Relaxed structures: GaAs0.4375Sb0.5625/Al0.4375Ga0.5625As0.5Sb0.5 on InAs(001)

Each layer is strained to the substrate's lattice, and an alloy is one quasirandom cell.

A superlattice of the two layers (Al11As21Ga37Sb27), relaxed in r2SCAN:
96
Lattice="8.6069 0 0 0 8.6069 0 0 0 34.3492" pbc="T T T"
Ga 8.588 4.313 0.613
Ga 4.31 4.378 0.587
Ga 0.109 8.597 0.739
Ga 4.196 8.554 0.702
As 2.15 0.002 2.139
Sb 2.144 4.305 2.087
Sb 6.455 4.306 2.151
Sb 6.459 8.604 2.152
Ga 2.096 2.071 3.55
Ga 2.14 6.542 3.506
Ga 6.538 2.142 3.694
Ga 6.456 6.459 3.666
As 0.067 2.135 5.018
Sb 4.261 2.135 5.088
Sb 0.053 6.465 5.093
Sb 4.241 6.467 5.095
Ga 0.11 0.12 6.49
Ga 0.119 4.177 6.473
Ga 4.187 0.003 6.619
Ga 4.177 4.295 6.593
Sb 6.489 0.032 7.945
Sb 6.486 4.268 7.948
As 2.111 0.029 7.971
As 2.112 4.265 7.964
Ga 2.135 2.148 9.34
Ga 2.056 6.448 9.257
Ga 6.589 6.467 9.405
Ga 6.462 2.135 9.498
As 0.044 2.141 10.736
As 4.256 2.134 10.729
As 0.062 6.463 10.74
Sb 4.279 6.457 10.75
Ga 0.045 4.294 12.027
Ga 0.104 0.008 12.084
Ga 4.279 4.171 12.131
Ga 4.193 0.117 12.183
As 2.111 0.046 13.555
Sb 6.489 0.035 13.558
Sb 2.123 4.271 13.618
Sb 6.501 4.252 13.561
Ga 2.145 6.586 14.929
Ga 6.46 6.449 15.01
Ga 2.024 2.033 15.067
Ga 6.609 2.139 15.154
Sb 4.287 2.115 16.474
Sb 0.027 6.483 16.49
Sb 4.276 6.486 16.478
As 0.042 2.11 16.589
Ga 0.109 4.236 17.915
Ga 4.192 4.291 17.934
Ga 4.307 0.008 18.031
Al 0.008 0.067 18.023
As 2.157 4.305 19.35
Sb 6.447 4.291 19.349
As 2.161 8.602 19.346
As 6.452 8.603 19.347
Al 2.164 2.145 20.626
Al 2.223 6.464 20.681
Ga 6.443 2.03 20.752
Al 6.366 6.574 20.782
As 4.263 6.498 22.126
Sb 0.033 2.112 22.203
Sb 4.273 2.133 22.215
Sb 0.025 6.493 22.195
Ga 4.297 4.441 23.551
Al 0.001 4.306 23.672
Ga 4.197 8.492 23.652
Al 0.133 8.601 23.79
Sb 2.197 4.334 25.14
Sb 6.405 4.346 25.142
Sb 6.417 8.581 25.135
As 2.203 8.565 25.152
Ga 2.262 2.048 26.511
Ga 6.316 2.154 26.611
Al 2.166 6.563 26.624
Ga 6.438 6.472 26.702
Sb 0.019 2.135 27.972
As 4.257 2.125 27.984
As 0.028 6.496 27.97
As 4.273 6.484 27.978
Ga 4.203 4.312 29.26
Ga 0.108 4.426 29.34
Ga 4.292 8.598 29.331
Al 0.005 8.491 29.435
As 2.189 4.349 30.714
Sb 6.427 4.326 30.718
As 2.184 8.57 30.706
As 6.415 8.561 30.687
Al 2.157 2.149 31.94
Ga 6.452 2.019 32.053
Al 2.28 6.47 32.087
Al 6.301 6.58 32.179
Sb 0.025 2.113 33.517
Sb 4.279 2.126 33.519
Sb 0.014 6.496 33.506
As 4.264 6.5 33.599
